Relaxed surfaces of FeNi3 (Cmmm)

Miller indices refer to the conventional cell with roughly a = 5.0 Å, b = 7.0 Å, c = 7.5 Å. A slab's termination, or an adsorbate's site, needn't be the most stable one. Unless it was free, the lattice is the bulk crystal's, which may come from another functional.

A (110) slab (9 Fe and 27 Ni atoms, net moment 46.8 μB), relaxed in r2SCAN with the first 12 atoms held:
36
Lattice="4.2947 0 0 0 7.4937 0 0 0 24.2682" pbc="T T F"
Fe 1.444 0 11.121
Ni 3.591 1.248 11.121
Ni 1.444 2.502 11.121
Ni 3.591 3.747 11.121
Ni 1.444 4.992 11.121
Ni 3.591 6.246 11.121
Ni 2.879 0 13.147
Ni 0.731 1.248 13.147
Fe 2.879 2.438 13.147
Ni 0.731 3.747 13.147
Fe 2.879 5.056 13.147
Ni 0.731 6.246 13.147
Fe 2.867 0 7.091
Ni 0.719 1.263 7.109
Ni 2.872 2.516 7.11
Ni 0.716 3.747 7.138
Ni 2.872 4.978 7.11
Ni 0.719 6.231 7.109
Ni 0.018 0 9.073
Ni 2.161 1.24 9.098
Fe 0.006 2.44 9.087
Ni 2.15 3.747 9.113
Fe 0.006 5.053 9.087
Ni 2.161 6.253 9.098
Fe 0.026 0 15.182
Ni 2.164 1.252 15.172
Ni 0.018 2.495 15.177
Ni 2.152 3.747 15.171
Ni 0.018 4.999 15.177
Ni 2.164 6.242 15.172
Ni 3.62 3.747 17.116
Ni 1.456 0 17.188
Ni 3.611 1.22 17.157
Fe 1.459 2.442 17.199
Fe 1.459 5.051 17.199
Ni 3.611 6.273 17.157

A (023) slab (18 Fe and 54 Ni atoms, net moment 93.1 μB), relaxed in r2SCAN:
72
Lattice="4.9645 0 0 -2.4822 12.9114 0 0 0 24.4087" pbc="T T F"
Fe 2.482 12.824 7.043
Fe 2.482 4.262 7.14
Ni 0 8.562 7.122
Ni 1.247 2.077 7.203
Ni 3.718 2.077 7.203
Ni 0 4.247 7.166
Ni -1.215 6.398 7.177
Ni 1.215 6.398 7.177
Fe 2.482 8.574 7.155
Ni -1.215 10.715 7.156
Ni 1.215 10.715 7.156
Ni 0 12.879 7.17
Ni 2.482 5.708 9.126
Fe 0 9.962 9.09
Ni 2.482 10.032 9.137
Fe 0 1.442 9.197
Ni 2.482 1.394 9.157
Ni 1.246 3.562 9.17
Ni 3.718 3.562 9.17
Fe 0 5.713 9.17
Ni -1.243 7.865 9.16
Ni 1.243 7.865 9.16
Ni -1.248 12.174 9.151
Ni 1.248 12.174 9.151
Fe 2.482 7.123 11.135
Ni 1.241 0.703 11.192
Ni 3.724 0.703 11.192
Ni 0 2.86 11.196
Fe 2.482 2.857 11.194
Ni 1.244 5.008 11.187
Ni 3.72 5.008 11.187
Ni 0 7.164 11.198
Ni -1.242 9.31 11.184
Ni 1.242 9.31 11.184
Fe 0 11.489 11.224
Ni 2.482 11.458 11.185
Ni 1.242 2.151 13.216
Ni 3.723 2.151 13.216
Fe 0 4.276 13.184
Ni 2.482 4.308 13.224
Ni 1.242 6.456 13.225
Ni 3.722 6.456 13.225
Ni 0 8.601 13.21
Ni -1.244 10.758 13.222
Ni 1.244 10.758 13.222
Ni 0 12.906 13.213
Fe 2.482 12.908 13.215
Fe 2.482 8.642 13.274
Fe 2.482 1.412 15.212
Ni -1.243 7.901 15.249
Ni 1.243 7.901 15.249
Fe 0 10.053 15.239
Ni -1.246 12.204 15.238
Ni 1.246 12.204 15.238
Ni 0 1.46 15.251
Ni 1.248 3.591 15.258
Ni 3.717 3.591 15.258
Ni 2.482 5.734 15.272
Fe 0 5.804 15.319
Ni 2.482 10.057 15.283
Ni 1.236 0.777 17.206
Ni 3.729 0.777 17.206
Ni 0 2.887 17.239
Ni -1.215 9.367 17.231
Ni 1.215 9.367 17.231
Ni 0 11.518 17.242
Ni 1.215 5.05 17.252
Ni 3.75 5.05 17.252
Ni 0 7.203 17.286
Fe 2.482 7.192 17.254
Fe 2.482 11.503 17.269
Fe 2.482 2.941 17.366

A (203) slab (18 Fe and 54 Ni atoms, net moment 94 μB), relaxed in r2SCAN:
72
Lattice="7.0094 0 0 3.5047 10.5645 0 0 0 23.0285" pbc="T T F"
Ni 3.505 3.492 7.149
Fe 7.009 3.539 7.142
Fe 7.009 6.95 7.054
Fe 3.505 10.538 7.14
Ni 1.774 1.741 7.189
Ni 5.235 1.741 7.189
Ni 1.771 5.273 7.176
Ni 5.238 5.273 7.176
Ni 3.505 7.018 7.19
Ni 5.308 8.769 7.214
Ni 8.711 8.769 7.214
Ni 7.009 10.557 7.153
Ni 7.009 1.75 8.818
Fe 3.505 5.221 8.834
Ni 7.009 5.28 8.84
Ni 3.505 8.789 8.842
Fe 3.505 1.767 8.887
Ni 1.742 3.509 8.866
Ni 5.267 3.509 8.866
Ni 5.262 7.025 8.876
Ni 8.757 7.025 8.876
Fe 7.009 8.837 8.908
Ni 5.243 10.56 8.873
Ni 8.776 10.56 8.873
Ni 3.505 0.001 10.633
Fe 7.009 0.008 10.645
Ni 1.746 1.761 10.632
Ni 5.263 1.761 10.632
Ni 3.505 3.53 10.644
Fe 7.009 3.474 10.593
Ni 5.265 5.28 10.637
Ni 8.753 5.28 10.637
Ni 7.009 7.034 10.638
Ni 5.254 8.805 10.642
Ni 8.765 8.805 10.642
Fe 3.505 7.08 10.677
Ni 1.756 0.01 12.386
Ni 5.254 0.01 12.386
Fe 3.505 1.735 12.352
Ni 7.009 1.781 12.39
Ni 1.744 3.535 12.391
Ni 5.265 3.535 12.391
Ni 3.505 5.285 12.385
Fe 7.009 5.34 12.436
Ni 5.263 7.054 12.396
Ni 8.756 7.054 12.396
Ni 3.505 8.814 12.395
Fe 7.009 8.807 12.383
Fe 3.505 7.048 14.141
Fe 3.505 10.542 14.121
Ni 3.505 0.026 14.186
Ni 1.747 1.789 14.152
Ni 5.262 1.789 14.152
Ni 7.009 3.535 14.188
Fe 3.505 3.593 14.195
Ni 5.267 5.306 14.163
Ni 8.752 5.306 14.163
Ni 7.009 7.064 14.211
Ni 5.271 8.819 14.155
Ni 8.748 8.819 14.155
Ni 1.701 0.046 15.814
Ni 5.308 0.046 15.814
Ni 3.505 1.797 15.838
Ni 5.235 7.074 15.839
Ni 8.784 7.074 15.839
Ni 1.771 3.542 15.853
Ni 5.238 3.542 15.853
Ni 3.505 5.323 15.88
Fe 7.009 5.276 15.886
Ni 3.505 8.822 15.875
Fe 7.009 8.841 15.888
Fe 7.009 1.865 15.975

A (221) slab (18 Fe and 54 Ni atoms, net moment 94.2 μB), relaxed in r2SCAN with the first 26 atoms held:
72
Lattice="4.2947 0 0 1.4254 15.5254 0 0 0 25.8727" pbc="T T F"
Ni 0.713 1.733 10.981
Ni 3.573 9.496 10.981
Fe 2.86 2.882 11.291
Ni 1.425 10.706 11.308
Ni 0.713 4.146 11.633
Ni 3.573 11.908 11.633
Fe 2.86 5.409 11.975
Ni 1.425 13.11 11.958
Ni 0.713 6.558 12.285
Ni 3.573 14.321 12.285
Fe 0 0 12.611
Ni 2.86 7.763 12.611
Ni 2.147 1.204 12.936
Ni 5.007 8.967 12.936
Fe 2.86 10.116 13.247
Ni 4.295 2.415 13.264
Ni 2.147 3.617 13.589
Ni 5.007 11.38 13.589
Ni 4.295 4.819 13.913
Fe 2.86 12.644 13.93
Ni 2.147 6.03 14.241
Ni 5.007 13.792 14.241
Fe 4.295 7.234 14.566
Ni 2.86 14.997 14.566
Ni 3.582 0.676 14.892
Ni 2.147 8.439 14.892
Ni 5.02 10.64 7.221
Fe 4.21 3.981 7.517
Ni 2.84 11.815 7.51
Ni 2.118 5.211 7.839
Ni 4.991 12.99 7.814
Fe 4.282 6.473 8.063
Ni 2.859 14.168 8.095
Ni 2.129 7.638 8.401
Ni 4.996 15.353 8.406
Fe 1.431 1.051 8.691
Ni 4.286 8.802 8.65
Ni 3.6 2.239 9.025
Ni 2.153 9.985 8.994
Ni 1.449 3.422 9.282
Fe 4.274 11.172 9.364
Ni 3.574 4.652 9.697
Ni 2.129 12.438 9.706
Ni 1.414 5.876 10.011
Fe 4.279 13.71 10.023
Ni 3.574 7.087 10.323
Ni 2.134 14.869 10.342
Ni 2.854 0.542 10.642
Fe 1.411 8.298 10.636
Fe 1.446 1.82 15.224
Ni 4.297 9.634 15.221
Ni 3.593 3.083 15.527
Ni 2.14 10.846 15.539
Fe 1.444 4.351 15.882
Ni 4.299 12.042 15.862
Ni 3.588 5.524 16.176
Ni 2.155 13.252 16.18
Fe 4.31 14.465 16.495
Ni 1.402 6.752 16.628
Ni 0.705 0.167 16.861
Ni 3.548 7.91 16.859
Ni 2.864 1.37 17.184
Fe 1.423 9.088 17.171
Ni 0.729 2.544 17.449
Ni 3.591 10.354 17.429
Ni 2.866 3.725 17.771
Fe 1.435 11.599 17.831
Ni 0.728 4.895 18.063
Ni 3.582 12.752 18.099
Fe 2.925 6.059 18.326
Ni 1.444 13.943 18.428
Ni 3.576 15.076 18.647

A (010) slab (9 Fe and 27 Ni atoms, net moment 47.5 μB), relaxed in r2SCAN with the first 12 atoms held:
36
Lattice="4.9645 0 0 0 7.4937 0 0 0 22.9018" pbc="T T F"
Ni 0 0 10.575
Fe 2.482 0 10.575
Fe 0 2.438 10.575
Ni 2.482 2.502 10.575
Ni 2.482 4.992 10.575
Fe 0 5.056 10.575
Ni 1.241 1.248 12.327
Ni 3.723 1.248 12.327
Ni 1.241 3.747 12.327
Ni 3.723 3.747 12.327
Ni 1.241 6.246 12.327
Ni 3.723 6.246 12.327
Fe 2.482 2.417 7.044
Fe 2.482 5.077 7.044
Fe 0 0 7.06
Ni 2.482 0 7.133
Ni 0 2.515 7.135
Ni 0 4.978 7.135
Ni 1.238 1.251 8.806
Ni 3.726 1.251 8.806
Ni 1.256 3.747 8.82
Ni 3.708 3.747 8.82
Ni 1.238 6.242 8.806
Ni 3.726 6.242 8.806
Fe 0 0 14.095
Ni 2.482 0 14.107
Fe 2.482 2.442 14.098
Ni 0 2.499 14.092
Ni 0 4.995 14.092
Fe 2.482 5.052 14.098
Ni 1.254 3.747 15.719
Ni 3.71 3.747 15.719
Ni 1.239 1.247 15.772
Ni 3.725 1.247 15.772
Ni 1.239 6.246 15.772
Ni 3.725 6.246 15.772

A (113) slab (15 Fe and 45 Ni atoms, net moment 79.5 μB), relaxed in r2SCAN with the first 24 atoms held:
60
Lattice="4.2947 0 0 -0.0186 14.2783 0 0 0 23.7625" pbc="T T F"
Fe 2.86 3.004 10.211
Ni 2.147 0.655 10.261
Ni 3.573 5.415 10.263
Fe -0.009 7.826 10.314
Ni 0.703 10.175 10.264
Ni 1.416 12.554 10.263
Ni 0 1.313 11.329
Ni 0.713 3.691 11.326
Ni 1.425 6.068 11.322
Ni 2.138 8.451 11.327
Fe 2.851 10.83 11.326
Ni 3.563 13.209 11.325
Fe 1.416 13.833 12.338
Ni 2.147 1.966 12.389
Fe 2.86 4.378 12.44
Ni 3.573 6.727 12.39
Ni -0.009 9.106 12.389
Ni 0.703 11.485 12.388
Ni 0 2.62 13.449
Ni 3.582 0.242 13.452
Ni 0.713 5.002 13.453
Fe 1.425 7.381 13.452
Ni 2.138 9.76 13.451
Ni 2.851 12.143 13.455
Ni 0.727 1.05 7.215
Fe 1.4 3.496 7.217
Ni 2.16 5.861 7.163
Ni 2.853 8.184 7.194
Ni 3.605 10.591 7.191
Ni 4.239 12.959 7.183
Fe 0.023 6.458 8.019
Ni 2.869 1.732 8.061
Ni 3.576 4.105 8.126
Fe 1.431 11.267 8.113
Ni 2.103 13.637 8.131
Ni 0.679 8.844 8.156
Fe 4.28 0.009 9.234
Ni 0.701 2.394 9.211
Ni 1.419 4.782 9.207
Ni 2.137 7.144 9.212
Ni 2.831 9.517 9.201
Ni 3.557 11.893 9.212
Ni 2.152 3.279 14.516
Ni 2.872 5.652 14.538
Ni 3.579 8.012 14.493
Fe 0.001 10.39 14.473
Ni 0.72 12.808 14.497
Fe 1.452 0.937 14.557
Ni 3.603 1.534 15.591
Fe 4.284 3.907 15.599
Ni 0.714 6.312 15.592
Ni 1.402 8.694 15.643
Ni 2.125 11.091 15.58
Ni 2.85 13.436 15.602
Ni 2.127 4.571 16.541
Fe 2.901 6.982 16.52
Ni 3.53 9.364 16.476
Fe 0.017 11.724 16.541
Ni 0.69 14.139 16.518
Ni 1.461 2.233 16.571

A (221) slab (18 Fe and 54 Ni atoms, net moment 93.9 μB), relaxed in r2SCAN with the first 28 atoms held:
72
Lattice="4.2947 0 0 1.4254 15.5254 0 0 0 25.5478" pbc="T T F"
Fe 2.86 10.116 10.639
Ni 4.295 2.415 10.656
Ni 2.147 3.617 10.981
Ni 5.007 11.38 10.981
Ni 4.295 4.819 11.306
Fe 2.86 12.644 11.323
Ni 2.147 6.03 11.633
Ni 5.007 13.792 11.633
Fe 4.295 7.234 11.959
Ni 2.86 14.997 11.959
Ni 3.582 0.676 12.284
Ni 2.147 8.439 12.284
Fe 1.435 1.825 12.595
Ni 4.295 9.649 12.611
Ni 3.582 3.088 12.936
Ni 2.147 10.851 12.936
Fe 1.435 4.352 13.278
Ni 4.295 12.053 13.261
Ni 3.582 5.501 13.589
Ni 2.147 13.264 13.589
Ni 1.435 6.706 13.914
Fe 4.295 14.468 13.914
Ni 0.722 0.147 14.24
Ni 3.582 7.91 14.24
Ni 2.869 1.358 14.567
Fe 1.435 9.059 14.55
Ni 0.722 2.56 14.892
Ni 3.582 10.323 14.892
Ni 2.09 12.47 7.225
Ni 3.588 4.767 7.256
Ni 1.434 5.897 7.483
Fe 4.252 13.647 7.466
Ni 3.578 7.099 7.778
Ni 2.107 14.863 7.776
Ni 2.841 0.508 8.056
Fe 1.42 8.309 8.078
Ni 0.688 1.686 8.387
Ni 3.572 9.519 8.398
Fe 2.85 2.863 8.632
Ni 1.439 10.683 8.69
Ni 0.731 4.104 9.026
Ni 3.589 11.874 9.028
Fe 2.85 5.393 9.39
Ni 1.424 13.095 9.357
Ni 0.704 6.565 9.697
Ni 3.565 14.319 9.69
Fe 4.279 0.01 9.999
Ni 2.859 7.776 9.988
Ni 2.141 1.215 10.327
Ni 5.006 8.967 10.337
Ni 2.879 3.754 15.236
Fe 1.443 11.578 15.233
Ni 0.73 4.961 15.54
Ni 3.577 12.732 15.536
Fe 2.886 6.176 15.866
Ni 1.421 13.943 15.869
Ni 0.736 7.394 16.176
Ni 3.569 15.154 16.186
Fe 4.276 0.798 16.549
Ni 2.859 8.636 16.571
Ni 2.161 2.048 16.832
Ni 5.003 9.824 16.841
Fe 4.313 3.289 17.218
Ni 2.854 11.006 17.163
Ni 5.016 12.188 17.448
Ni 2.168 4.468 17.473
Ni 4.305 5.644 17.807
Fe 2.861 13.388 17.769
Ni 2.17 6.801 18.056
Ni 5.04 14.588 18.078
Fe 4.359 7.991 18.316
Ni 1.452 0.244 18.358

A (011) slab (15 Fe and 45 Ni atoms, net moment 78.3 μB), relaxed in r2SCAN with the first 24 atoms held:
60
Lattice="4.9645 0 0 0 10.261 0 0 0 26.5102" pbc="T T F"
Ni 0 1.827 10.911
Fe 2.482 1.78 10.867
Ni 1.241 9.975 11.334
Ni 3.723 9.975 11.334
Ni 0 7.867 11.762
Fe 2.482 7.867 11.762
Ni 1.241 5.759 12.189
Ni 3.723 5.759 12.189
Ni 0 3.646 12.612
Fe 2.482 3.692 12.656
Ni 1.241 1.539 13.041
Ni 3.723 1.539 13.041
Fe 0 9.647 13.427
Ni 2.482 9.694 13.471
Ni 1.241 7.581 13.894
Ni 3.723 7.581 13.894
Fe 0 5.473 14.321
Ni 2.482 5.473 14.321
Ni 1.241 3.365 14.749
Ni 3.723 3.365 14.749
Fe 0 1.298 15.215
Ni 2.482 1.252 15.172
Ni 1.241 9.406 15.601
Ni 3.723 9.406 15.601
Ni 1.247 0.167 7.193
Ni 3.717 0.167 7.193
Ni 0 8.377 7.558
Fe 2.482 8.386 7.551
Ni 1.248 6.284 8.017
Ni 3.717 6.284 8.017
Fe 0 4.137 8.284
Ni 2.482 4.223 8.395
Ni 1.26 2.114 8.762
Ni 3.705 2.114 8.762
Fe 0 0.011 9.218
Ni 2.482 0.001 9.207
Ni 1.244 8.146 9.657
Ni 3.72 8.146 9.657
Ni 2.482 6.016 10.062
Fe 0 6.073 10.09
Ni 1.235 3.927 10.477
Ni 3.73 3.927 10.477
Ni 0 7.308 16.022
Fe 2.482 7.281 16.017
Ni 1.238 5.183 16.442
Ni 3.727 5.183 16.442
Ni 0 3.082 16.888
Fe 2.482 3.072 16.854
Ni 1.235 0.942 17.297
Ni 3.729 0.942 17.297
Ni 0 9.081 17.752
Fe 2.482 9.148 17.924
Ni 1.23 7.006 18.088
Ni 3.734 7.006 18.088
Ni 2.482 4.911 18.538
Fe 0 4.896 18.563
Ni 1.256 2.823 18.937
Ni 3.708 2.823 18.937
Fe 0 0.653 19.3
Ni 2.482 0.796 19.352

A (111) slab (9 Fe and 27 Ni atoms, net moment 47.6 μB), relaxed in r2SCAN with the first 16 atoms held:
36
Lattice="4.2947 0 0 1.4254 8.5187 0 0 0 24.2381" pbc="T T F"
Fe 1.425 1.927 10.04
Ni 2.138 6.186 10.04
Ni 3.573 3.024 10.634
Fe 4.285 7.338 10.663
Ni 1.425 4.127 11.23
Ni 2.138 8.385 11.229
Ni 2.86 0.963 11.822
Ni 3.573 5.223 11.822
Ni 0.713 2.061 12.416
Ni 1.425 6.318 12.415
Fe 2.86 3.108 12.982
Ni 3.573 7.421 13.011
Fe 0 0 13.604
Ni 0.713 4.259 13.604
Ni 2.147 1.098 14.198
Fe 2.86 5.411 14.227
Fe 4.23 0.707 7.228
Ni 5.035 4.994 7.236
Ni 2.138 1.822 7.739
Ni 2.861 6.054 7.742
Ni 4.295 2.885 8.208
Ni 5.015 7.143 8.277
Ni 2.162 3.967 8.818
Ni 2.871 8.231 8.802
Fe 4.276 5.03 9.444
Ni 3.57 0.825 9.455
Ni 4.293 2.206 14.788
Ni 5.014 6.485 14.779
Ni 2.139 3.298 15.377
Ni 2.828 7.575 15.504
Ni 3.552 0.118 15.987
Ni 4.287 4.381 15.988
Fe 1.426 1.247 16.525
Ni 2.153 5.427 16.493
Ni 3.591 2.334 17.016
Fe 4.363 6.528 17.004

A (021) slab (12 Fe and 36 Ni atoms, net moment 63 μB), relaxed in r2SCAN:
48
Lattice="4.9645 0 0 -2.4822 8.2728 0 0 0 25.7836" pbc="T T F"
Ni 1.233 1.881 7.192
Ni 3.732 1.881 7.192
Fe 0 6.037 7.188
Ni 2.482 5.95 7.222
Ni 0 8.261 8.052
Fe 2.482 8.261 8.066
Ni -1.231 4.132 8.159
Ni 1.231 4.132 8.159
Fe 2.482 2.202 9.178
Ni 0 2.27 9.199
Ni -1.229 6.424 9.197
Ni 1.229 6.424 9.197
Ni 1.242 0.374 10.235
Ni 3.722 0.374 10.235
Ni 0 4.519 10.261
Fe 2.482 4.574 10.259
Ni 1.243 2.65 11.31
Ni 3.721 2.65 11.31
Fe 0 6.787 11.316
Ni 2.482 6.78 11.308
Fe 0 0.726 12.324
Ni 2.482 0.785 12.354
Ni -1.244 4.913 12.368
Ni 1.244 4.913 12.368
Ni 2.482 3.034 13.429
Ni -1.238 7.178 13.416
Ni 1.238 7.178 13.416
Fe 0 3.093 13.459
Ni 1.243 1.169 14.474
Ni 3.721 1.169 14.474
Ni 0 5.312 14.476
Fe 2.482 5.304 14.468
Ni 1.242 3.444 15.549
Ni 3.722 3.444 15.549
Fe 0 7.518 15.524
Ni 2.482 7.572 15.523
Ni 0 1.549 16.585
Fe 2.482 1.616 16.606
Ni -1.253 5.668 16.587
Ni 1.253 5.668 16.587
Ni -1.251 7.959 17.624
Ni 1.251 7.959 17.624
Fe 0 3.83 17.718
Ni 2.482 3.831 17.731
Ni 1.233 1.937 18.591
Ni 3.732 1.937 18.591
Ni 0 6.141 18.562
Fe 2.482 6.054 18.596

A (132) slab (18 Fe and 54 Ni atoms, net moment 95.3 μB), relaxed in r2SCAN with the first 28 atoms held:
72
Lattice="8.2302 0 0 -0.7535 8.6042 0 0 0 24.8797" pbc="T T F"
Ni 0.377 0.048 10.445
Ni 0 4.348 10.444
Ni 6.361 2.744 10.752
Ni 5.984 7.046 10.752
Ni 4.492 1.14 11.061
Ni 4.115 5.44 11.06
Fe 2.246 3.884 11.396
Ni 1.869 8.133 11.365
Ni 0.377 2.224 11.673
Fe 0 6.527 11.673
Fe 6.738 0.565 11.95
Ni 6.361 4.921 11.98
Ni 4.492 3.309 12.285
Ni 4.115 7.613 12.286
Ni 2.623 1.705 12.594
Ni 2.246 6.007 12.594
Ni 0.753 0.101 12.902
Ni 0.377 4.401 12.901
Fe 6.738 2.845 13.237
Ni 6.361 7.094 13.207
Ni 4.869 1.186 13.514
Fe 4.492 5.488 13.514
Ni 2.623 3.882 13.822
Fe 2.246 8.13 13.791
Ni 0.753 2.27 14.126
Ni 0.377 6.574 14.127
Ni 7.115 0.666 14.435
Ni 6.738 4.968 14.435
Ni 5.955 0.474 7.165
Ni 5.627 4.806 7.248
Ni 3.793 3.233 7.489
Ni 3.381 7.514 7.496
Ni 1.912 1.658 7.787
Fe 1.485 5.899 7.793
Fe 8.177 0.067 8.041
Ni 7.838 4.279 8.078
Fe 6.025 2.604 8.204
Ni 5.577 7.004 8.325
Ni 4.091 1.087 8.594
Ni 3.713 5.378 8.574
Ni 1.452 8.088 8.806
Ni 1.857 3.789 8.911
Ni 0.007 2.183 9.186
Ni -0.389 6.51 9.156
Ni 6.352 0.581 9.527
Fe 5.994 4.912 9.553
Ni 4.12 3.259 9.839
Fe 3.724 7.58 9.851
Fe 2.245 1.593 10.121
Ni 1.86 5.976 10.127
Ni 4.866 3.367 14.744
Ni 4.505 7.661 14.736
Ni 2.629 6.035 15.049
Fe 2.996 1.812 15.057
Ni 1.119 0.138 15.348
Fe 0.756 4.43 15.337
Ni 7.119 2.837 15.698
Fe 6.75 7.089 15.712
Ni 5.256 1.244 16.012
Ni 4.885 5.514 16.022
Ni 2.642 8.224 16.259
Ni 3.034 3.921 16.355
Ni 1.143 2.325 16.582
Ni 0.757 6.633 16.596
Ni 7.153 5.002 16.831
Fe 7.498 0.802 16.892
Fe 5.258 3.384 17.093
Ni 4.892 7.754 17.054
Ni 3.314 1.743 17.382
Fe 2.988 6.106 17.377
Ni 1.477 0.176 17.661
Ni 1.131 4.503 17.665

A (130) slab (15 Fe and 45 Ni atoms, net moment 79.4 μB), relaxed in r2SCAN with the first 24 atoms held:
60
Lattice="7.4937 0 0 0 8.2302 0 0 0 23.6532" pbc="T T F"
Fe 0 0 10.241
Ni 2.502 0 10.241
Ni 4.992 0 10.241
Ni 1.248 4.115 10.241
Ni 3.747 4.115 10.241
Ni 6.246 4.115 10.241
Ni 1.248 1.869 11.298
Ni 3.747 1.869 11.298
Ni 6.246 1.869 11.298
Ni 0 5.984 11.298
Fe 2.438 5.984 11.298
Fe 5.056 5.984 11.298
Fe 0 3.738 12.355
Ni 2.502 3.738 12.355
Ni 4.992 3.738 12.355
Ni 1.248 7.853 12.355
Ni 3.747 7.853 12.355
Ni 6.246 7.853 12.355
Ni 0 1.492 13.412
Fe 2.438 1.492 13.412
Fe 5.056 1.492 13.412
Ni 1.248 5.608 13.412
Ni 3.747 5.608 13.412
Ni 6.246 5.608 13.412
Ni 1.241 2.641 7.186
Ni 3.747 2.618 7.234
Ni 6.253 2.641 7.186
Fe 2.427 6.714 7.173
Fe 5.067 6.714 7.173
Ni 0 6.797 7.193
Ni 1.248 0.379 8.117
Ni 3.747 0.357 8.134
Ni 6.246 0.379 8.117
Fe 0 4.535 8.052
Ni 2.511 4.494 8.092
Ni 4.983 4.494 8.092
Ni 0 2.25 9.172
Fe 2.439 2.232 9.201
Fe 5.055 2.232 9.201
Ni 1.254 6.34 9.201
Ni 6.24 6.34 9.201
Ni 3.747 6.352 9.185
Ni 3.747 3.38 14.431
Ni 1.229 3.389 14.465
Ni 6.265 3.389 14.465
Fe 0 7.493 14.455
Ni 2.5 7.479 14.466
Ni 4.994 7.479 14.466
Ni 1.25 1.135 15.534
Ni 3.747 1.105 15.483
Ni 6.243 1.135 15.534
Fe 2.432 5.206 15.607
Fe 5.062 5.206 15.607
Ni 0 5.254 15.567
Ni 2.542 2.957 16.449
Ni 4.952 2.957 16.449
Ni 3.747 7.038 16.445
Fe 0 3.026 16.465
Ni 1.251 7.121 16.473
Ni 6.243 7.121 16.473

A (001) slab (6 Fe and 18 Ni atoms, net moment 31.1 μB), relaxed in r2SCAN with the first 8 atoms held:
24
Lattice="4.2947 0 0 -1.4254 4.0513 0 0 0 27.8823" pbc="T T F"
Ni 2.147 0 12.065
Ni -0.713 2.026 12.065
Ni 0 0 13.319
Fe 1.435 2.026 13.255
Ni 2.147 0 14.564
Ni -0.713 2.026 14.564
Ni 0 0 15.809
Fe 1.435 2.026 15.873
Ni 2.147 0 7.2
Ni -0.713 2.026 7.2
Ni 0 0 8.288
Fe 1.435 2.026 8.318
Ni 2.147 0 9.587
Ni -0.713 2.026 9.587
Fe 0 0 10.83
Ni 1.435 2.026 10.812
Ni 2.147 0 17.062
Ni -0.713 2.026 17.062
Fe 0 0 18.289
Ni 1.435 2.026 18.327
Ni 2.147 0 19.591
Ni -0.713 2.026 19.591
Ni 0 0 20.672
Fe 1.435 2.026 20.714

A (111) slab (18 Fe and 54 Ni atoms, net moment 95 μB), relaxed in r2SCAN:
72
Lattice="8.5894 0 0 1.4254 8.5187 0 0 0 24.8314" pbc="T T F"
Fe 1.364 1.974 7.248
Ni 2.116 6.187 7.246
Ni 3.576 3.081 7.783
Ni 7.901 3.103 7.806
Fe 4.242 7.294 7.772
Fe 8.587 7.299 7.802
Ni 1.448 4.128 8.262
Ni 5.745 4.136 8.333
Ni 2.143 8.418 8.253
Ni 6.451 8.416 8.327
Ni 2.89 0.953 8.764
Ni 7.154 0.977 8.766
Ni 7.886 5.233 8.849
Ni 3.593 5.22 8.879
Ni 5.021 2.058 9.388
Ni 5.742 6.307 9.379
Ni 0.704 2.038 9.477
Ni 1.431 6.304 9.471
Fe 2.851 3.11 10.022
Fe 7.142 3.106 10.037
Ni 3.587 7.433 10.039
Ni 7.856 7.421 10.049
Fe 4.299 0.011 10.624
Fe 8.571 0.009 10.632
Ni 5.015 4.268 10.63
Ni 9.294 4.257 10.669
Ni 2.147 1.095 11.229
Ni 6.442 1.098 11.225
Fe 7.158 5.408 11.249
Fe 2.865 5.41 11.266
Ni 4.3 2.197 11.798
Ni 8.586 2.205 11.838
Ni 5.018 6.465 11.814
Ni 9.303 6.461 11.837
Ni 2.147 3.296 12.416
Ni 6.442 3.296 12.416
Ni 2.86 7.555 12.416
Ni 7.155 7.555 12.416
Ni 3.581 0.131 12.995
Ni 7.866 0.127 13.017
Ni 4.298 4.388 12.993
Ni 8.584 4.395 13.034
Fe 1.429 1.182 13.565
Fe 5.727 1.184 13.582
Ni 2.148 5.498 13.603
Ni 6.442 5.494 13.607
Ni 3.59 2.335 14.162
Ni 7.869 2.324 14.201
Fe 4.313 6.583 14.2
Fe 8.585 6.581 14.208
Fe 1.443 3.482 14.81
Fe 5.742 3.487 14.794
Ni 2.134 7.678 14.793
Ni 6.453 7.69 14.783
Ni 2.864 0.288 15.361
Ni 7.863 4.534 15.443
Ni 3.59 4.554 15.354
Ni 7.142 0.285 15.452
Ni 0.702 1.372 15.952
Ni 4.998 1.359 15.982
Ni 1.405 5.639 16.067
Ni 5.73 5.615 16.065
Ni 7.139 2.456 16.498
Ni 7.858 6.694 16.505
Ni 2.846 2.464 16.569
Ni 3.577 6.693 16.578
Ni 0.719 3.511 17.049
Ni 4.983 3.489 17.025
Fe 5.723 7.812 17.03
Fe 1.478 7.817 17.059
Ni 2.179 0.405 17.586
Fe 2.93 4.618 17.583

A (112) slab (12 Fe and 36 Ni atoms, net moment 63.6 μB), relaxed in r2SCAN with the first 20 atoms held:
48
Lattice="4.2947 0 0 -1.444 11.0366 0 0 0 24.7288" pbc="T T F"
Fe 1.435 0.168 10.235
Ni 0.713 5.728 10.28
Ni 0 3.39 10.735
Ni -0.722 8.91 10.737
Ni 3.582 1.057 11.196
Ni 2.86 6.575 11.196
Ni 2.147 4.241 11.656
Ni 1.425 9.761 11.657
Ni 0.713 7.422 12.112
Fe 1.435 1.946 12.157
Fe 0 5.088 12.572
Ni -0.722 10.606 12.572
Ni 3.582 2.754 13.031
Fe 2.86 8.23 12.986
Ni 2.869 0.415 13.486
Ni 2.147 5.935 13.488
Ni 1.435 3.601 13.947
Ni 0.713 9.119 13.947
Ni 0.722 1.267 14.406
Ni 0 6.787 14.408
Ni -0.685 5.574 7.25
Fe 4.275 0.004 7.251
Fe 2.815 3.192 7.611
Ni 2.174 8.691 7.655
Ni 2.169 0.864 8.033
Ni 1.447 6.374 7.999
Ni 0.728 4.039 8.438
Ni 0.021 9.557 8.359
Ni 0.016 1.746 8.846
Ni -0.67 7.258 8.898
Fe 2.85 4.927 9.393
Ni 2.138 10.409 9.376
Ni 2.132 2.544 9.837
Fe 1.433 8.066 9.84
Ni 3.585 4.456 14.873
Fe 2.861 10.024 14.91
Fe 2.887 2.1 15.304
Ni 2.15 7.638 15.307
Fe 1.416 5.222 15.799
Ni 0.68 10.783 15.798
Ni 0.73 2.933 16.248
Ni -0.015 8.457 16.286
Ni -0.721 6.157 16.648
Ni 0.006 0.632 16.716
Ni 2.854 3.805 17.08
Ni 2.118 9.358 17.054
Ni 2.145 1.454 17.446
Fe 1.491 7.037 17.494
